Relaxed structures from a DFT study of the intrinsic stacking fault on (111) in a random fcc Au0.5Pd0.5 alloy

They can include metastable forms and reference structures, such as a clean host or a free molecule. Learned potentials proposed many of the starting structures, and made any amorphous part.

The alloy (36 Au and 36 Pd atoms), relaxed in r2SCAN:
72
Lattice="8.5198 -4.9189 0 0 9.8378 0 -1.42 0.8198 13.9675" pbc="T T T"
Au 5.647 -3.229 1.148
Pd 1.449 -0.803 1.147
Au 7.111 4.128 1.142
Au 0.045 6.565 1.146
Pd 4.215 -0.827 1.165
Pd 7.102 -0.822 1.156
Au 0.01 1.645 1.187
Pd 2.845 1.618 1.183
Au 5.641 1.619 1.18
Au 1.473 4.078 1.173
Pd 4.279 4.102 1.172
Pd 2.854 6.574 1.172
Pd 7.105 -2.471 3.507
Pd 4.26 -2.447 3.514
Au 5.65 -0.056 3.476
Pd 0.008 0.01 3.488
Pd 2.833 0.004 3.462
Pd 1.436 2.437 3.497
Pd 4.227 2.454 3.495
Au 7.081 2.472 3.504
Au 0.007 4.887 3.494
Au 2.864 4.911 3.524
Au 5.68 4.96 3.509
Au 1.469 7.418 3.495
Pd 7.089 -4.094 5.804
Pd 5.671 -1.664 5.808
Au 1.421 0.806 5.774
Au 4.238 0.786 5.791
Au 7.097 0.788 5.846
Au 0.003 3.27 5.82
Pd 2.824 3.294 5.818
Au 5.615 3.312 5.834
Pd 1.446 5.742 5.828
Pd 4.234 5.764 5.826
Au 0.026 8.203 5.823
Pd 2.864 8.18 5.829
Au 5.646 -3.257 8.096
Pd 1.445 -0.823 8.134
Pd 4.259 -0.83 8.12
Au -0.014 1.656 8.138
Au 2.844 1.667 8.122
Pd 1.431 4.122 8.125
Pd 4.221 4.123 8.14
Au 7.094 4.094 8.145
Pd 2.84 6.561 8.116
Pd 7.091 -0.829 8.162
Au 5.666 1.617 8.194
Au 0.033 6.524 8.154
Pd 5.697 -0.016 10.449
Pd -0.013 4.903 10.437
Pd 2.831 4.925 10.425
Pd 7.079 -2.453 10.453
Au 4.263 -2.449 10.467
Au 2.86 0.01 10.45
Pd 7.106 2.446 10.466
Au 1.423 2.497 10.451
Pd 4.267 2.466 10.458
Au 5.646 4.92 10.46
Au 1.413 7.364 10.457
Au -0.008 9.84 10.5
Pd 7.11 -4.101 12.795
Pd 5.676 -1.663 12.78
Pd 2.831 -1.634 12.795
Pd 1.416 0.806 12.825
Au 4.251 0.769 12.795
Au 7.102 0.799 12.75
Au -0.02 3.235 12.768
Au 2.846 3.295 12.789
Au 5.706 3.294 12.758
Au 1.451 5.767 12.79
Pd 4.261 5.761 12.787
Pd 0.023 8.221 12.806

The alloy (36 Au and 36 Pd atoms), relaxed in r2SCAN:
72
Lattice="8.5198 -4.9189 0 0 9.8378 0 0 -1.6396 13.9659" pbc="T T T"
Au 7.077 -4.094 1.123
Pd 5.653 -1.656 1.144
Pd 2.888 -1.64 1.145
Pd 8.508 -1.645 1.127
Au 1.453 0.794 1.145
Au 2.871 3.286 1.145
Au 1.452 5.766 1.139
Pd 4.286 5.759 1.143
Pd 4.257 0.799 1.155
Au 7.047 0.801 1.164
Pd 5.681 3.301 1.154
Au 0.031 8.209 1.151
Pd 4.253 -2.461 3.451
Au 7.069 -2.48 3.463
Pd 0.006 0.006 3.505
Pd 2.857 -0.031 3.471
Pd 5.657 -0.021 3.49
Au 8.512 0.005 3.48
Au 1.438 2.44 3.49
Au 4.293 2.422 3.513
Au 7.107 2.51 3.51
Pd 5.686 4.93 3.504
Au 2.9 4.95 3.513
Pd 1.432 7.403 3.481
Pd 7.089 -4.121 5.814
Au 2.842 -1.653 5.777
Au 5.659 -1.673 5.799
Au 8.518 -1.668 5.849
Au 1.425 0.813 5.822
Pd 4.242 0.829 5.821
Au 7.038 0.852 5.836
Pd 2.872 3.278 5.838
Pd 5.655 3.303 5.832
Pd 8.509 3.289 5.81
Au 1.444 5.746 5.827
Pd 4.288 5.72 5.84
Pd 5.68 -3.289 8.128
Au 1.404 -0.802 8.143
Au 4.263 -0.793 8.131
Au 8.512 1.637 8.148
Pd 2.85 1.661 8.134
Pd 5.638 1.661 8.142
Pd 4.261 4.101 8.124
Au 7.063 4.122 8.103
Pd 2.865 6.556 8.139
Pd 8.51 -3.287 8.162
Au 7.087 -0.84 8.202
Au 1.453 4.065 8.157
Pd 1.402 2.447 10.438
Pd 4.253 2.463 10.429
Pd 8.493 -4.908 10.458
Au 4.278 -2.452 10.457
Pd 7.115 -2.475 10.458
Au 2.839 0.04 10.46
Pd 5.689 0.005 10.465
Au 7.064 2.457 10.465
Pd 0.003 4.91 10.473
Au 2.833 4.91 10.458
Au 5.678 4.928 10.476
Au 1.407 7.384 10.503
Au 0.004 3.27 12.748
Pd 7.077 -4.11 12.776
Pd 2.837 -1.659 12.799
Au 5.665 -1.682 12.785
Au 1.376 0.791 12.76
Au 4.288 0.815 12.78
Au 7.122 0.843 12.778
Au 2.876 3.295 12.755
Pd 5.678 3.294 12.784
Pd 8.505 3.289 12.777
Pd 4.252 5.739 12.807
Pd 1.442 5.759 12.79

The alloy (36 Au and 36 Pd atoms), relaxed in r2SCAN:
72
Lattice="8.5198 -4.9189 0 0 9.8378 0 1.42 0.8198 13.9652" pbc="T T T"
Pd 5.644 -1.66 1.136
Pd 8.499 -1.652 1.128
Au 2.874 3.258 1.149
Pd 5.693 3.285 1.136
Au 8.549 3.299 1.127
Au 1.447 5.742 1.115
Pd 4.279 5.746 1.127
Au 7.068 5.778 1.127
Pd 2.874 8.206 1.126
Au 1.44 0.815 1.165
Pd 4.261 0.798 1.16
Au 7.057 0.799 1.151
Pd 4.273 -0.809 3.433
Au 2.887 6.588 3.446
Pd 8.521 -3.313 3.494
Au 7.061 -0.883 3.468
Pd 2.845 1.605 3.476
Pd 5.66 1.64 3.458
Au 8.513 1.65 3.477
Au 1.388 4.033 3.464
Au 4.28 4.095 3.477
Au 7.09 4.125 3.481
Pd 5.678 6.565 3.489
Pd 1.446 9.029 3.469
Pd 5.682 -1.67 5.832
Pd 8.503 -1.657 5.819
Pd 1.4 0.844 5.781
Au 4.259 0.808 5.773
Au 7.08 0.787 5.812
Au 2.848 3.283 5.835
Pd 5.679 3.295 5.829
Au 8.495 3.336 5.831
Au 1.435 5.719 5.834
Pd 4.302 5.741 5.815
Pd 7.077 5.768 5.811
Au 2.872 8.213 5.795
Au 8.487 -3.254 8.107
Pd 4.284 -0.819 8.146
Pd 7.095 -0.827 8.137
Au 5.683 1.673 8.143
Pd 4.277 4.125 8.144
Pd 7.074 4.126 8.147
Pd 5.685 6.558 8.125
Au 1.425 9.021 8.148
Au 8.514 1.623 8.202
Au 2.824 1.66 8.151
Pd 1.41 4.097 8.168
Au 2.881 6.529 8.153
Pd 2.826 4.908 10.441
Pd 5.679 4.921 10.434
Au 7.098 -2.45 10.48
Au 2.827 0.01 10.512
Au 5.695 0.009 10.465
Pd 8.534 -0.016 10.46
Pd 1.394 2.475 10.465
Au 4.258 2.502 10.472
Pd 7.111 2.466 10.468
Au 8.49 4.919 10.471
Pd 1.428 7.369 10.472
Au 4.255 7.369 10.461
Au 1.42 5.725 12.744
Pd 5.671 -1.643 12.811
Pd 8.496 -1.649 12.783
Pd 1.406 0.836 12.789
Pd 4.255 0.804 12.814
Au 7.081 0.776 12.788
Au 2.796 3.252 12.771
Au 5.71 3.271 12.788
Au 8.545 3.302 12.774
Au 4.297 5.747 12.755
Pd 7.099 5.755 12.79
Pd 2.862 8.216 12.791

The alloy (36 Au and 36 Pd atoms), relaxed in r2SCAN:
72
Lattice="8.5198 -4.9189 0 0 9.8378 0 -1.42 0.8198 13.9654" pbc="T T T"
Au 7.075 -4.058 1.128
Pd 5.647 -1.661 1.142
Pd 2.877 -1.63 1.134
Pd -0.012 3.275 1.128
Pd 5.693 3.285 1.149
Au 1.45 5.75 1.119
Pd 4.28 5.749 1.142
Au 0.031 8.222 1.129
Au 1.448 0.815 1.166
Pd 4.264 0.798 1.165
Au 7.059 0.805 1.152
Au 2.88 3.261 1.153
Au 7.069 -0.874 3.444
Pd 4.26 -0.815 3.431
Pd 5.68 -3.272 3.474
Pd 1.437 -0.811 3.459
Pd 0.008 1.626 3.461
Pd 2.865 1.612 3.466
Pd 5.652 1.629 3.455
Au 1.427 4.068 3.457
Au 4.284 4.09 3.49
Au 7.106 4.14 3.471
Au -0.009 6.566 3.472
Au 2.886 6.591 3.459
Pd 7.087 -2.491 5.771
Au 2.842 -0.014 5.777
Au 5.66 -0.034 5.795
Au 1.425 2.442 5.771
Pd 4.254 2.476 5.793
Au 7.052 2.482 5.784
Au 0.001 4.876 5.839
Pd 2.856 4.924 5.821
Pd 5.652 4.943 5.796
Au 1.442 7.386 5.822
Pd 4.266 7.369 5.777
Pd -0.002 9.838 5.786
Au 5.648 -3.246 8.096
Pd 1.417 -0.81 8.147
Pd 4.249 -0.831 8.138
Au -0.018 1.673 8.117
Au 2.854 1.658 8.136
Pd 1.445 4.12 8.146
Pd 4.236 4.118 8.123
Au 7.087 4.11 8.122
Pd 2.85 6.547 8.134
Pd 7.087 -0.821 8.163
Au 5.661 1.621 8.178
Au 0.013 6.535 8.173
Pd 2.842 4.919 10.446
Au 4.261 -2.452 10.489
Pd 7.076 -2.44 10.468
Au -0.018 0.012 10.508
Au 2.854 0.005 10.474
Pd 5.695 -0.011 10.465
Au 1.416 2.496 10.47
Pd 4.271 2.463 10.473
Pd 7.101 2.458 10.474
Pd -0.013 4.905 10.452
Au 5.646 4.918 10.471
Au 1.415 7.369 10.473
Au 7.103 0.811 12.746
Pd 7.089 -4.08 12.787
Pd 5.659 -1.646 12.787
Pd 1.417 0.803 12.816
Au 4.243 0.776 12.795
Au -0.04 3.252 12.777
Au 2.871 3.271 12.791
Au 5.705 3.304 12.78
Au 1.46 5.748 12.765
Pd 4.262 5.755 12.804
Pd 0.023 8.219 12.795
Pd 2.834 8.194 12.82

The alloy (36 Au and 36 Pd atoms), relaxed in r2SCAN:
72
Lattice="8.5198 -4.9189 0 0 9.8378 0 0 -1.6396 13.9667" pbc="T T T"
Au 7.075 -4.057 1.138
Pd 5.648 -1.661 1.145
Pd 2.877 -1.633 1.135
Pd 8.507 -1.645 1.131
Au 1.448 5.749 1.126
Au 0.03 8.22 1.131
Au 1.447 0.815 1.171
Pd 4.263 0.795 1.17
Au 7.056 0.804 1.153
Au 2.881 3.261 1.159
Pd 5.693 3.285 1.154
Pd 4.282 5.749 1.151
Au 7.069 -0.875 3.442
Pd 4.256 -0.821 3.431
Pd 5.683 -3.271 3.486
Pd 1.434 -0.81 3.459
Pd 0.009 1.63 3.475
Pd 2.862 1.617 3.47
Pd 5.65 1.632 3.462
Au 8.5 1.65 3.475
Au 1.428 4.066 3.461
Au 4.288 4.088 3.496
Au 7.104 4.138 3.479
Au 2.89 6.591 3.464
Au 2.842 -0.011 5.75
Pd 8.509 -4.907 5.776
Pd 4.283 -2.477 5.791
Pd 7.091 -2.481 5.778
Au 5.656 -0.031 5.762
Au 8.519 -0.032 5.81
Au 1.426 2.452 5.791
Pd 4.247 2.472 5.792
Au 7.038 2.496 5.801
Pd 2.869 4.917 5.798
Pd 5.659 4.947 5.797
Au 1.445 7.388 5.79
Au 7.061 -4.064 8.096
Pd 5.678 -1.65 8.102
Pd 2.867 -1.64 8.108
Pd 8.508 -1.648 8.142
Au 1.408 0.846 8.133
Au 4.27 0.847 8.13
Pd 2.847 3.283 8.114
Pd 5.644 3.31 8.115
Au 8.512 3.308 8.128
Au 1.453 5.715 8.125
Pd 4.256 5.75 8.087
Au 7.089 0.795 8.158
Au 4.274 -2.456 10.433
Pd 7.114 -2.451 10.445
Pd 1.414 2.468 10.44
Pd 8.494 -4.895 10.474
Au 2.838 0.009 10.47
Pd 5.688 -0.025 10.467
Pd 4.255 2.458 10.454
Au 7.062 2.464 10.48
Pd 0.003 4.907 10.461
Au 2.836 4.895 10.458
Au 5.679 4.923 10.481
Au 1.4 7.389 10.508
Au 0 3.269 12.75
Pd 7.077 -4.104 12.793
Pd 2.837 -1.66 12.821
Au 5.657 -1.691 12.793
Au 1.383 0.796 12.78
Au 4.292 0.809 12.8
Au 7.123 0.841 12.782
Au 2.879 3.289 12.776
Pd 5.682 3.297 12.816
Pd 8.509 3.299 12.801
Pd 4.252 5.733 12.822
Pd 1.443 5.755 12.799

The alloy (36 Au and 36 Pd atoms), relaxed in r2SCAN:
72
Lattice="8.5198 -4.9189 0 0 9.8378 0 1.42 0.8198 13.9676" pbc="T T T"
Pd 5.651 -1.66 1.146
Pd 8.505 -1.645 1.144
Au 8.547 3.301 1.134
Au 1.445 5.75 1.137
Au 7.076 5.778 1.138
Pd 2.876 8.202 1.14
Au 1.445 0.814 1.174
Pd 4.258 0.794 1.173
Au 7.046 0.802 1.157
Au 2.88 3.263 1.17
Pd 5.688 3.288 1.161
Pd 4.283 5.75 1.154
Au 7.069 -0.873 3.449
Pd 4.258 -0.818 3.434
Pd 8.528 -3.29 3.477
Pd 2.861 1.618 3.477
Pd 5.647 1.634 3.466
Au 8.498 1.65 3.483
Au 1.426 4.068 3.471
Au 4.287 4.091 3.501
Au 7.105 4.139 3.484
Au 2.891 6.594 3.47
Pd 5.684 6.569 3.486
Pd 1.434 9.026 3.46
Au 2.845 -0.014 5.749
Pd 7.095 -2.482 5.778
Au 5.66 -0.029 5.767
Au 8.517 -0.029 5.825
Au 1.425 2.453 5.796
Pd 4.244 2.476 5.798
Au 7.035 2.495 5.808
Pd 2.868 4.922 5.803
Pd 5.658 4.948 5.797
Pd 8.515 4.926 5.776
Au 1.45 7.384 5.797
Pd 4.29 7.362 5.799
Pd 5.681 -1.645 8.091
Pd 8.509 -1.647 8.137
Au 1.408 0.843 8.115
Au 4.262 0.849 8.106
Pd 2.848 3.302 8.108
Pd 5.641 3.306 8.11
Au 8.518 3.276 8.115
Au 1.451 5.703 8.131
Pd 4.265 5.741 8.085
Au 7.074 5.765 8.067
Pd 2.875 8.197 8.103
Au 7.082 0.803 8.173
Pd 7.127 -0.835 10.442
Pd 1.387 4.079 10.433
Pd 4.242 4.107 10.404
Au 7.067 4.1 10.436
Au 2.837 6.547 10.424
Au 5.707 6.58 10.433
Pd 8.519 -3.266 10.464
Au 4.311 -0.802 10.465
Pd 8.503 1.628 10.455
Au 2.847 1.68 10.459
Pd 5.675 1.653 10.453
Au 1.437 9.028 10.462
Pd 5.684 -1.65 12.816
Pd 8.489 -1.663 12.772
Pd 1.408 0.841 12.784
Pd 4.244 0.797 12.814
Au 7.051 0.758 12.764
Au 2.805 3.272 12.78
Au 5.676 3.251 12.793
Au 8.527 3.302 12.793
Au 1.399 5.718 12.765
Au 4.305 5.756 12.777
Pd 7.114 5.753 12.8
Pd 2.867 8.212 12.793

The alloy (36 Au and 36 Pd atoms), relaxed in r2SCAN:
72
Lattice="8.5197 -4.9189 0 0 9.8377 0 -1.42 0.8198 13.9656" pbc="T T T"
Pd 0.001 1.652 1.148
Au 7.144 4.092 1.146
Au 5.723 -3.22 1.152
Pd 4.267 -0.805 1.155
Pd 7.114 -0.806 1.171
Au 2.831 1.636 1.154
Pd 5.686 1.627 1.164
Au 1.369 4.101 1.186
Au 4.273 4.082 1.188
Pd 0.003 6.548 1.182
Au 2.824 6.596 1.183
Pd 1.414 9.02 1.165
Au 4.262 -2.461 3.506
Pd 7.132 -2.443 3.512
Au -0.001 0.039 3.482
Au 2.83 0.008 3.473
Au 5.722 -0.023 3.473
Au 7.103 2.422 3.497
Pd 1.413 2.484 3.486
Pd 4.264 2.455 3.493
Pd 0.02 4.907 3.512
Pd 2.821 4.929 3.5
Au 5.676 4.916 3.54
Pd 1.4 7.368 3.504
Pd 7.083 -4.071 5.844
Pd 5.691 -1.665 5.815
Au 4.308 0.817 5.802
Pd 7.125 0.795 5.808
Au 1.374 0.858 5.832
Pd -0.02 3.284 5.782
Au 2.847 3.297 5.768
Pd 5.692 3.286 5.834
Pd 1.402 5.732 5.784
Au -0.038 8.206 5.829
Au 2.81 8.181 5.837
Au 4.26 5.733 5.868
Au 7.082 -0.859 8.098
Pd -0.037 1.624 8.134
Au 2.826 1.627 8.149
Au 5.714 1.667 8.136
Au 1.418 4.1 8.09
Pd 4.282 4.099 8.137
Pd 7.095 4.136 8.148
Pd 5.671 6.525 8.149
Au 0.017 6.588 8.121
Pd 2.843 6.554 8.14
Au 4.246 -0.864 8.174
Pd 1.399 -0.797 8.15
Pd 7.107 2.479 10.45
Au 2.873 4.925 10.427
Pd 5.704 4.909 10.429
Au 1.447 7.427 10.442
Pd -0.017 9.834 10.429
Pd 4.271 -2.451 10.46
Au 7.056 -2.491 10.47
Pd 2.841 -0.008 10.467
Pd 5.67 -0.008 10.467
Au 1.39 2.441 10.472
Au 4.284 2.448 10.463
Au -0.05 4.933 10.478
Au 4.296 5.767 12.748
Pd 7.11 -4.084 12.779
Pd 5.711 -1.63 12.789
Au 1.412 0.798 12.785
Au 4.273 0.774 12.813
Pd 7.08 0.814 12.792
Pd -0.023 3.271 12.797
Pd 2.847 3.263 12.79
Au 5.687 3.267 12.789
Au 1.413 5.713 12.795
Au -0.021 8.203 12.784
Pd 2.855 8.186 12.779

The alloy (36 Au and 36 Pd atoms), relaxed in r2SCAN:
72
Lattice="8.5197 -4.9189 0 0 9.8377 0 0 -1.6396 13.9639" pbc="T T T"
Au 7.146 -4.061 1.122
Pd 2.845 -1.619 1.133
Pd 5.702 -1.637 1.132
Pd 7.121 0.8 1.15
Pd 0.005 3.296 1.115
Au 5.666 3.259 1.141
Pd 1.4 5.739 1.146
Au 4.228 5.78 1.143
Au 0.028 8.221 1.146
Pd 1.425 0.836 1.168
Au 4.267 0.786 1.192
Au 2.792 3.266 1.174
Au 7.144 -2.466 3.482
Au 4.257 -2.405 3.463
Pd 0.023 0.008 3.514
Pd 2.818 0.031 3.481
Pd 5.687 0.007 3.485
Pd 1.434 2.437 3.501
Au 7.097 2.434 3.516
Pd 4.242 2.468 3.494
Au 0.01 4.885 3.469
Pd 2.833 4.908 3.499
Au 5.685 4.916 3.505
Au 1.427 7.394 3.477
Pd 7.108 -4.121 5.827
Au 2.788 -1.6 5.84
Au 5.727 -1.638 5.812
Pd 1.393 0.827 5.793
Au 4.262 0.837 5.773
Pd 7.114 0.824 5.833
Pd 0.028 3.258 5.816
Pd 2.824 3.273 5.787
Pd 8.498 3.303 5.849
Au 1.383 5.744 5.832
Au 4.232 5.727 5.841
Au 5.685 3.271 5.865
Au 8.501 -3.318 8.109
Pd 1.379 -0.837 8.139
Au 7.135 -0.791 8.141
Au 2.837 1.641 8.095
Pd 5.703 1.639 8.135
Au 1.439 4.128 8.127
Pd 4.265 4.093 8.139
Au 5.664 -3.321 8.182
Au 4.243 -0.832 8.155
Pd 8.516 1.673 8.154
Pd 7.091 4.066 8.154
Pd 2.82 6.579 8.155
Pd 7.123 2.448 10.43
Au 4.294 2.464 10.431
Au 2.875 4.963 10.445
Pd 1.406 7.37 10.435
Au 8.477 -4.953 10.476
Pd 4.257 -2.466 10.475
Pd 7.09 -2.465 10.474
Au 2.805 -0.02 10.479
Au 5.7 -0.009 10.463
Au 1.37 2.47 10.485
Pd 0.011 4.935 10.457
Pd 5.694 4.925 10.464
Au 5.714 3.306 12.742
Pd 7.117 -4.085 12.775
Au 5.698 -1.678 12.791
Pd 8.509 -1.651 12.794
Au 2.82 -1.641 12.79
Pd 1.384 0.81 12.8
Pd 4.249 0.806 12.785
Au 7.117 0.809 12.765
Au 2.825 3.253 12.79
Au 1.436 5.73 12.771
Pd 4.286 5.741 12.776
Pd 0.014 8.199 12.763

The alloy (36 Au and 36 Pd atoms), relaxed in r2SCAN:
72
Lattice="8.5197 -4.9189 0 0 9.8377 0 1.42 0.8198 13.9664" pbc="T T T"
Pd 5.693 -1.641 1.114
Pd 8.528 -1.617 1.119
Pd 1.426 0.834 1.139
Pd 7.115 0.81 1.13
Au 8.556 3.28 1.12
Au 7.152 5.797 1.116
Pd 2.846 8.19 1.132
Au 4.26 0.805 1.152
Au 2.791 3.266 1.169
Au 5.669 3.271 1.154
Pd 1.407 5.726 1.151
Au 4.232 5.773 1.153
Au 4.256 -0.825 3.445
Au 7.133 -0.842 3.425
Pd 8.549 -3.26 3.465
Pd 5.683 1.629 3.462
Au 8.556 1.621 3.47
Pd 2.829 1.667 3.484
Pd 1.427 4.087 3.489
Pd 4.225 4.088 3.479
Au 7.101 4.099 3.482
Pd 2.826 6.545 3.469
Au 5.66 6.536 3.477
Au 1.432 9.065 3.475
Pd 8.535 -1.651 5.798
Pd 1.406 0.848 5.828
Au 4.203 0.846 5.811
Au 7.127 0.817 5.802
Pd 2.809 3.284 5.783
Au 5.665 3.297 5.79
Pd 8.53 3.291 5.837
Pd 1.435 5.712 5.799
Pd 4.241 5.726 5.795
Au 2.792 8.187 5.826
Au 5.664 -1.649 5.852
Au 7.134 5.753 5.853
Pd 2.803 1.622 8.138
Au 8.549 1.67 8.144
Au 1.401 4.064 8.109
Au 4.255 4.103 8.113
Pd 7.119 4.106 8.145
Au 2.856 6.587 8.133
Pd 8.517 -3.308 8.155
Au 7.09 -0.861 8.19
Pd 4.238 -0.801 8.161
Au 5.658 1.622 8.161
Pd 5.689 6.552 8.152
Pd 1.414 9.055 8.159
Pd 2.826 -0.006 10.438
Au 5.716 4.927 10.445
Pd 8.546 4.913 10.437
Pd 7.116 -2.451 10.473
Pd 5.679 -0.008 10.48
Pd 8.515 -0.002 10.478
Au 1.38 2.429 10.478
Au 4.227 2.44 10.488
Au 7.119 2.453 10.467
Au 2.793 4.933 10.494
Pd 1.43 7.397 10.461
Au 4.295 7.422 10.451
Pd 5.705 -1.639 12.785
Pd 8.541 -1.622 12.779
Pd 1.433 0.826 12.768
Au 4.24 0.812 12.791
Au 7.12 0.78 12.788
Pd 2.805 3.273 12.808
Pd 5.672 3.271 12.795
Au 8.533 3.272 12.768
Pd 1.413 5.729 12.804
Au 4.248 5.716 12.803
Au 7.135 5.767 12.757
Au 2.856 8.186 12.773

The alloy (36 Au and 36 Pd atoms), relaxed in r2SCAN:
72
Lattice="8.5197 -4.9189 0 0 9.8377 0 -1.42 0.8198 13.9696" pbc="T T T"
Au 7.154 -4.046 1.126
Pd 5.693 -1.641 1.12
Pd 1.423 0.834 1.139
Au 4.258 0.805 1.15
Pd 7.111 0.807 1.136
Pd 0.009 3.299 1.127
Au 0.029 8.195 1.124
Pd 2.845 8.191 1.133
Au 2.795 3.27 1.168
Au 5.671 3.274 1.16
Pd 1.405 5.725 1.157
Au 4.234 5.778 1.157
Au 1.422 -0.791 3.443
Au 4.255 -0.824 3.436
Au 7.141 -0.842 3.43
Au 5.689 -3.283 3.469
Pd 5.676 1.64 3.454
Pd 0.031 1.653 3.466
Pd 2.831 1.664 3.459
Pd 1.436 4.088 3.474
Pd 4.239 4.107 3.466
Au 7.097 4.098 3.499
Au 0 6.523 3.463
Pd 2.825 6.544 3.46
Pd 7.124 -2.481 5.796
Pd -0.007 0.024 5.819
Au 2.802 0.027 5.793
Au 5.718 0.01 5.772
Pd 1.381 2.466 5.757
Au 4.241 2.488 5.758
Pd 7.105 2.473 5.8
Pd 0.017 4.902 5.778
Pd 2.829 4.911 5.766
Au 5.694 4.909 5.849
Au 4.263 7.347 5.822
Au 1.411 7.366 5.804
Au 7.094 -0.869 8.122
Pd 1.392 -0.802 8.144
Pd -0.022 1.613 8.119
Au 2.802 1.64 8.135
Au 1.433 4.101 8.08
Pd 4.265 4.122 8.132
Au -0.004 6.59 8.13
Pd 2.844 6.554 8.137
Au 4.229 -0.851 8.197
Au 5.693 1.673 8.152
Pd 7.112 4.128 8.161
Pd 5.676 6.531 8.162
Au 2.872 4.931 10.447
Pd 5.701 4.909 10.442
Pd -0.014 9.83 10.448
Pd 4.275 -2.451 10.485
Au 7.061 -2.495 10.488
Pd 2.837 -0.001 10.481
Pd 5.674 -0.005 10.492
Au 1.384 2.444 10.488
Au 4.272 2.453 10.471
Pd 7.109 2.473 10.475
Au -0.045 4.932 10.502
Au 1.455 7.426 10.454
Pd 7.111 -4.097 12.774
Pd 2.864 -1.638 12.79
Pd 5.701 -1.624 12.792
Au 1.399 0.812 12.793
Au 4.278 0.78 12.795
Pd 7.091 0.808 12.814
Pd -0.034 3.272 12.816
Pd 2.831 3.273 12.798
Au 5.69 3.272 12.774
Au 1.408 5.718 12.808
Au 4.294 5.768 12.765
Au 0.015 8.184 12.782

The alloy (36 Au and 36 Pd atoms), relaxed in r2SCAN:
72
Lattice="8.5197 -4.9189 0 0 9.8377 0 0 -1.6396 13.9641" pbc="T T T"
Au 7.153 -4.046 1.138
Pd 2.844 -1.647 1.142
Pd 5.693 -1.641 1.128
Pd 1.424 0.834 1.148
Pd 7.112 0.805 1.141
Pd 0.007 3.297 1.131
Au 0.029 8.196 1.135
Au 4.26 0.806 1.159
Au 2.794 3.27 1.175
Au 5.673 3.274 1.169
Pd 1.402 5.725 1.163
Au 4.23 5.778 1.162
Au 4.25 -0.82 3.447
Au 7.14 -0.843 3.435
Au 5.68 -3.281 3.474
Au 1.42 -0.784 3.454
Pd 5.681 1.639 3.461
Au 8.516 1.604 3.469
Pd 0.031 1.658 3.475
Pd 2.831 1.664 3.466
Pd 1.432 4.089 3.479
Pd 4.237 4.11 3.472
Au 7.094 4.099 3.511
Pd 2.815 6.546 3.466
Au 4.265 2.483 5.743
Pd 8.503 -4.888 5.813
Au 4.225 -2.481 5.808
Pd 7.115 -2.48 5.78
Au 2.79 0.034 5.805
Au 5.73 -0.002 5.766
Pd 1.396 2.469 5.75
Pd 7.103 2.472 5.802
Pd 0.021 4.898 5.778
Pd 2.815 4.915 5.751
Au 5.681 4.918 5.839
Au 1.379 7.384 5.8
Pd 7.097 -4.123 8.132
Au 5.666 -1.706 8.138
Au 8.497 -1.665 8.095
Pd 2.828 -1.643 8.143
Pd 1.383 0.816 8.112
Au 4.246 0.812 8.114
Au 7.128 0.872 8.115
Au 2.834 3.284 8.069
Pd 5.7 3.299 8.135
Pd 8.518 3.316 8.119
Pd 4.263 5.719 8.13
Au 1.433 5.771 8.117
Pd 7.124 2.464 10.446
Pd 5.694 4.945 10.449
Au 8.48 -4.944 10.466
Pd 4.254 -2.464 10.464
Pd 7.096 -2.481 10.476
Au 2.816 -0.022 10.47
Au 5.71 -0.024 10.473
Au 1.384 2.452 10.478
Au 4.307 2.477 10.458
Pd 0.016 4.904 10.458
Au 2.873 4.962 10.459
Pd 1.404 7.38 10.452
Pd 7.122 -4.087 12.791
Au 5.701 -1.685 12.796
Pd 8.514 -1.655 12.812
Au 2.824 -1.647 12.796
Pd 1.39 0.809 12.816
Pd 4.255 0.812 12.805
Au 7.114 0.813 12.777
Au 2.822 3.255 12.811
Au 5.717 3.315 12.77
Au 1.432 5.725 12.785
Pd 4.285 5.74 12.792
Pd 0.014 8.204 12.782

The alloy (36 Au and 36 Pd atoms), relaxed in r2SCAN:
72
Lattice="8.5197 -4.9189 0 0 9.8377 0 1.42 0.8198 13.9648" pbc="T T T"
Pd 5.692 -1.639 1.134
Pd 8.527 -1.622 1.139
Pd 7.113 0.807 1.146
Au 8.544 3.275 1.138
Au 7.148 5.791 1.145
Pd 1.421 0.836 1.155
Au 4.264 0.807 1.164
Au 2.795 3.273 1.174
Au 5.675 3.27 1.172
Pd 1.406 5.728 1.168
Au 4.228 5.783 1.166
Pd 2.843 8.194 1.152
Au 7.141 -0.843 3.44
Pd 8.55 -3.261 3.483
Au 4.252 -0.819 3.452
Pd 5.684 1.64 3.471
Au 8.519 1.604 3.474
Pd 2.833 1.665 3.466
Pd 1.434 4.088 3.483
Pd 4.237 4.108 3.474
Au 7.094 4.098 3.516
Pd 2.816 6.546 3.476
Au 5.678 6.556 3.481
Au 1.42 9.055 3.46
Au 4.268 2.478 5.748
Pd 7.11 -2.484 5.785
Au 2.797 0.039 5.807
Au 5.73 -0.004 5.775
Pd 8.543 -0.022 5.781
Pd 1.401 2.467 5.753
Pd 7.111 2.468 5.81
Pd 2.821 4.912 5.756
Au 5.679 4.913 5.843
Pd 8.503 4.95 5.819
Au 1.382 7.388 5.805
Au 4.229 7.36 5.817
Au 5.668 -1.687 8.148
Au 8.507 -1.675 8.069
Pd 1.389 0.806 8.102
Au 4.251 0.805 8.127
Au 7.132 0.848 8.11
Au 2.84 3.282 8.069
Pd 5.699 3.282 8.116
Pd 8.513 3.319 8.121
Pd 4.261 5.727 8.116
Pd 7.09 5.708 8.121
Au 1.435 5.764 8.095
Pd 2.82 8.22 8.126
Au 8.493 -3.299 10.432
Pd 8.533 1.665 10.434
Au 4.292 4.098 10.441
Pd 7.116 4.095 10.416
Au 2.847 6.595 10.423
Pd 5.684 6.56 10.443
Pd 1.413 9.014 10.411
Pd 4.273 -0.829 10.456
Pd 7.087 -0.833 10.45
Au 2.811 1.614 10.458
Au 5.72 1.64 10.455
Au 1.389 4.123 10.49
Au 8.523 3.264 12.742
Pd 5.695 -1.634 12.774
Pd 8.533 -1.637 12.798
Pd 1.414 0.821 12.783
Au 4.246 0.823 12.808
Au 7.144 0.778 12.784
Pd 2.812 3.271 12.806
Pd 5.68 3.271 12.793
Pd 1.429 5.727 12.813
Au 4.248 5.722 12.79
Au 7.096 5.748 12.766
Au 2.858 8.196 12.782
